Relaxed crystal structures

Ca8Mn15GeSb16 (Cm), relaxed in r2SCAN+rVV10:
{"group": "Cm", "cell": {"a": 14.935, "b": 17.974, "c": 10.751, "beta": 133.69}, "sites": [["Ca", "2a", 0, 0, 0], ["Ca", "2a", 0.4969, 0, 0.999], ["Ca", "4b", 0.002, 0.2534, 0.002], ["Ca", "4b", 0.2441, 0.1267, 0.4976], ["Ca", "4b", 0.2498, 0.3741, 0.4977], ["Mn", "2a", 0.1402, 0, 0.6658], ["Mn", "2a", 0.3512, 0, 0.3332], ["Mn", "2a", 0.8566, 0, 0.3328], ["Mn", "4b", 0.1033, 0.3795, 0.8249], ["Mn", "4b", 0.1045, 0.1256, 0.8319], ["Mn", "4b", 0.1409, 0.25, 0.6664], ["Mn", "4b", 0.355, 0.2507, 0.3316], ["Mn", "4b", 0.3902, 0.1243, 0.1687], ["Mn", "4b", 0.3908, 0.375, 0.1644], ["Ge", "2a", 0.6441, 0, 0.6749], ["Sb", "2a", 0.0368, 0, 0.331], ["Sb", "2a", 0.4396, 0, 0.6609], ["Sb", "2a", 0.5372, 0, 0.3342], ["Sb", "2a", 0.9578, 0, 0.6656], ["Sb", "4b", 0.0365, 0.2506, 0.3314], ["Sb", "4b", 0.2073, 0.1259, 0.1657], ["Sb", "4b", 0.2086, 0.3762, 0.1626], ["Sb", "4b", 0.2875, 0.125, 0.835], ["Sb", "4b", 0.2938, 0.3714, 0.8357], ["Sb", "4b", 0.4593, 0.2485, 0.6661]]}

KCa8Mn15Sb16 (Cm), relaxed in r2SCAN+rVV10:
{"group": "Cm", "cell": {"a": 14.92, "b": 18.122, "c": 10.843, "beta": 133.47}, "sites": [["K", "2a", 0, 0, 0], ["Ca", "2a", 0.1681, 0, 0.6839], ["Ca", "2a", 0.6584, 0, 0.6531], ["Ca", "4b", 0.1543, 0.2427, 0.6534], ["Ca", "4b", 0.4119, 0.1244, 0.1619], ["Ca", "4b", 0.4118, 0.3732, 0.1628], ["Mn", "2a", 0.3075, 0, 0.3391], ["Mn", "2a", 0.5223, 0, 0.9952], ["Mn", "2a", 0.803, 0, 0.3225], ["Mn", "4b", 0.0187, 0.2507, 0.9933], ["Mn", "4b", 0.0511, 0.1257, 0.8253], ["Mn", "4b", 0.0579, 0.3746, 0.8294], ["Mn", "4b", 0.2627, 0.3729, 0.486], ["Mn", "4b", 0.2733, 0.1264, 0.5035], ["Mn", "4b", 0.3038, 0.2497, 0.3257], ["Sb", "2a", 0.1403, 0, 0.3775], ["Sb", "2a", 0.2105, 0, 0.004], ["Sb", "2a", 0.6226, 0, 0.3251], ["Sb", "2a", 0.7047, 0, 0.9922], ["Sb", "4b", 0.1202, 0.248, 0.323], ["Sb", "4b", 0.2015, 0.2492, 0.9943], ["Sb", "4b", 0.3538, 0.3594, 0.8032], ["Sb", "4b", 0.3782, 0.1242, 0.8348], ["Sb", "4b", 0.447, 0.3765, 0.4913], ["Sb", "4b", 0.4521, 0.1264, 0.4963]]}

Ca8Mn15CoSb16 (Cm), relaxed in r2SCAN+rVV10:
{"group": "Cm", "cell": {"a": 14.898, "b": 17.839, "c": 10.742, "beta": 133.86}, "sites": [["Ca", "2a", 0, 0, 0], ["Ca", "2a", 0.4932, 0, 0.993], ["Ca", "4b", 0.2432, 0.125, 0.4931], ["Ca", "4b", 0.2459, 0.3751, 0.4939], ["Ca", "4b", 0.4947, 0.2479, 0.9927], ["Mn", "2a", 0.0166, 0, 0.6587], ["Mn", "2a", 0.478, 0, 0.3444], ["Mn", "2a", 0.9697, 0, 0.3256], ["Mn", "4b", 0.0189, 0.2514, 0.6611], ["Mn", "4b", 0.2193, 0.3777, 0.8231], ["Mn", "4b", 0.2215, 0.1252, 0.8298], ["Mn", "4b", 0.265, 0.3746, 0.1528], ["Mn", "4b", 0.2695, 0.1226, 0.1629], ["Mn", "4b", 0.4704, 0.2499, 0.3272], ["Co", "2a", 0.5245, 0, 0.6595], ["Sb", "2a", 0.1993, 0, 0.6603], ["Sb", "2a", 0.2953, 0, 0.3404], ["Sb", "2a", 0.7107, 0, 0.6649], ["Sb", "2a", 0.7871, 0, 0.3233], ["Sb", "4b", 0.0355, 0.3794, 0.8189], ["Sb", "4b", 0.0395, 0.1258, 0.829], ["Sb", "4b", 0.2007, 0.2502, 0.6608], ["Sb", "4b", 0.2879, 0.25, 0.3258], ["Sb", "4b", 0.4497, 0.3745, 0.1583], ["Sb", "4b", 0.4516, 0.1237, 0.1635]]}

Ca8Mn15CoSb16 (Cm), relaxed in r2SCANh:
{"group": "Cm", "cell": {"a": 14.977, "b": 18.149, "c": 10.847, "beta": 133.64}, "sites": [["Ca", "2a", 0, 0, 0], ["Ca", "2a", 0.4958, 0, 0.9954], ["Ca", "4b", 0.2459, 0.125, 0.4956], ["Ca", "4b", 0.2477, 0.375, 0.4962], ["Ca", "4b", 0.4971, 0.2486, 0.9955], ["Mn", "2a", 0.0185, 0, 0.6623], ["Mn", "2a", 0.4787, 0, 0.3359], ["Mn", "2a", 0.9737, 0, 0.3283], ["Mn", "4b", 0.0204, 0.2513, 0.6641], ["Mn", "4b", 0.2248, 0.1252, 0.8302], ["Mn", "4b", 0.2247, 0.3766, 0.827], ["Mn", "4b", 0.2676, 0.375, 0.1583], ["Mn", "4b", 0.2712, 0.1236, 0.1656], ["Mn", "4b", 0.4745, 0.2501, 0.3291], ["Co", "2a", 0.5239, 0, 0.6631], ["Sb", "2a", 0.203, 0, 0.6625], ["Sb", "2a", 0.2975, 0, 0.3412], ["Sb", "2a", 0.7092, 0, 0.6641], ["Sb", "2a", 0.7891, 0, 0.3272], ["Sb", "4b", 0.0384, 0.3792, 0.8229], ["Sb", "4b", 0.0412, 0.1256, 0.8312], ["Sb", "4b", 0.2042, 0.2501, 0.663], ["Sb", "4b", 0.29, 0.2502, 0.3287], ["Sb", "4b", 0.4538, 0.3748, 0.1617], ["Sb", "4b", 0.4546, 0.1247, 0.1638]]}

LiCa8Mn15Sb16 (Cm), relaxed in r2SCAN+rVV10:
{"group": "Cm", "cell": {"a": 14.884, "b": 17.934, "c": 10.758, "beta": 133.75}, "sites": [["Li", "2a", 0, 0, 0], ["Ca", "2a", 0.1475, 0, 0.6694], ["Ca", "2a", 0.6482, 0, 0.6679], ["Ca", "4b", 0.1463, 0.2499, 0.6655], ["Ca", "4b", 0.3947, 0.1237, 0.1647], ["Ca", "4b", 0.3967, 0.3759, 0.1645], ["Mn", "2a", 0.2869, 0, 0.3315], ["Mn", "2a", 0.5028, 0, 0.9999], ["Mn", "2a", 0.789, 0, 0.3331], ["Mn", "4b", 0.0015, 0.249, 0.997], ["Mn", "4b", 0.0381, 0.1245, 0.8328], ["Mn", "4b", 0.0386, 0.3747, 0.8326], ["Mn", "4b", 0.2521, 0.1241, 0.4992], ["Mn", "4b", 0.2533, 0.3741, 0.5011], ["Mn", "4b", 0.2879, 0.2499, 0.3321], ["Sb", "2a", 0.1071, 0, 0.3373], ["Sb", "2a", 0.1865, 0, 0.9996], ["Sb", "2a", 0.6075, 0, 0.3339], ["Sb", "2a", 0.6847, 0, 0.9991], ["Sb", "4b", 0.1052, 0.2498, 0.3309], ["Sb", "4b", 0.1854, 0.25, 0.9995], ["Sb", "4b", 0.3541, 0.3738, 0.8303], ["Sb", "4b", 0.3572, 0.1252, 0.8335], ["Sb", "4b", 0.435, 0.125, 0.4993], ["Sb", "4b", 0.4348, 0.3748, 0.4986]]}

Ca8Mn15NiSb16 (Cm), relaxed in r2SCAN+rVV10:
{"group": "Cm", "cell": {"a": 14.935, "b": 17.841, "c": 10.705, "beta": 134.1}, "sites": [["Ca", "2a", 0, 0, 0], ["Ca", "2a", 0.4891, 0, 0.9849], ["Ca", "4b", 0.2389, 0.1252, 0.4878], ["Ca", "4b", 0.2435, 0.3752, 0.491], ["Ca", "4b", 0.4912, 0.2469, 0.9866], ["Mn", "2a", 0.0134, 0, 0.6551], ["Mn", "2a", 0.4747, 0, 0.34], ["Mn", "2a", 0.9641, 0, 0.3178], ["Mn", "4b", 0.0163, 0.2517, 0.6593], ["Mn", "4b", 0.2121, 0.3773, 0.8148], ["Mn", "4b", 0.2177, 0.1251, 0.8251], ["Mn", "4b", 0.2601, 0.3749, 0.1461], ["Mn", "4b", 0.2687, 0.1216, 0.1638], ["Mn", "4b", 0.4656, 0.2501, 0.321], ["Ni", "2a", 0.533, 0, 0.6637], ["Sb", "2a", 0.1944, 0, 0.6541], ["Sb", "2a", 0.2988, 0, 0.3471], ["Sb", "2a", 0.708, 0, 0.6636], ["Sb", "2a", 0.7833, 0, 0.3184], ["Sb", "4b", 0.0301, 0.3808, 0.8104], ["Sb", "4b", 0.0379, 0.1254, 0.8273], ["Sb", "4b", 0.1963, 0.2501, 0.6556], ["Sb", "4b", 0.2847, 0.2504, 0.3214], ["Sb", "4b", 0.4445, 0.3742, 0.1511], ["Sb", "4b", 0.4486, 0.1235, 0.1599]]}

Ca8Mn15SnSb16 (Cm), relaxed in r2SCAN+rVV10:
{"group": "Cm", "cell": {"a": 14.95, "b": 18.03, "c": 10.762, "beta": 133.58}, "sites": [["Ca", "2a", 0, 0, 0], ["Ca", "2a", 0.4959, 0, 0.9944], ["Ca", "4b", 0.005, 0.2562, 0.0038], ["Ca", "4b", 0.2426, 0.1274, 0.4955], ["Ca", "4b", 0.2497, 0.3741, 0.498], ["Mn", "2a", 0.1393, 0, 0.6644], ["Mn", "2a", 0.3494, 0, 0.3301], ["Mn", "2a", 0.8574, 0, 0.3336], ["Mn", "4b", 0.1034, 0.1257, 0.8303], ["Mn", "4b", 0.1034, 0.3799, 0.824], ["Mn", "4b", 0.1397, 0.2486, 0.6648], ["Mn", "4b", 0.3545, 0.2505, 0.3309], ["Mn", "4b", 0.3877, 0.1251, 0.1644], ["Mn", "4b", 0.393, 0.3743, 0.1678], ["Sn", "2a", 0.6513, 0, 0.6791], ["Sb", "2a", 0.0365, 0, 0.3301], ["Sb", "2a", 0.4345, 0, 0.6562], ["Sb", "2a", 0.5309, 0, 0.3202], ["Sb", "2a", 0.9571, 0, 0.6654], ["Sb", "4b", 0.0365, 0.2516, 0.3313], ["Sb", "4b", 0.2063, 0.1261, 0.164], ["Sb", "4b", 0.2097, 0.377, 0.163], ["Sb", "4b", 0.2863, 0.1245, 0.8325], ["Sb", "4b", 0.2995, 0.365, 0.8432], ["Sb", "4b", 0.4589, 0.2482, 0.6652]]}

NaCa8Mn15Sb16 (Cm), relaxed in r2SCAN+rVV10:
{"group": "Cm", "cell": {"a": 14.906, "b": 18.013, "c": 10.793, "beta": 133.66}, "sites": [["Na", "2a", 0, 0, 0], ["Ca", "2a", 0.1553, 0, 0.6754], ["Ca", "2a", 0.653, 0, 0.6643], ["Ca", "4b", 0.1488, 0.2468, 0.6611], ["Ca", "4b", 0.4019, 0.1243, 0.165], ["Ca", "4b", 0.4026, 0.3754, 0.164], ["Mn", "2a", 0.2946, 0, 0.3346], ["Mn", "2a", 0.51, 0, 0.9992], ["Mn", "2a", 0.7942, 0, 0.33], ["Mn", "4b", 0.0084, 0.25, 0.9966], ["Mn", "4b", 0.0433, 0.1248, 0.831], ["Mn", "4b", 0.0459, 0.3746, 0.8323], ["Mn", "4b", 0.2567, 0.3735, 0.4956], ["Mn", "4b", 0.2606, 0.1251, 0.5021], ["Mn", "4b", 0.2941, 0.2498, 0.3306], ["Sb", "2a", 0.1199, 0, 0.3546], ["Sb", "2a", 0.1972, 0, 0.0019], ["Sb", "2a", 0.6134, 0, 0.3318], ["Sb", "2a", 0.6917, 0, 0.9973], ["Sb", "4b", 0.1111, 0.2489, 0.3287], ["Sb", "4b", 0.1917, 0.2497, 0.9984], ["Sb", "4b", 0.3529, 0.3674, 0.8199], ["Sb", "4b", 0.3652, 0.1248, 0.8349], ["Sb", "4b", 0.4393, 0.3755, 0.4965], ["Sb", "4b", 0.4416, 0.1254, 0.4991]]}
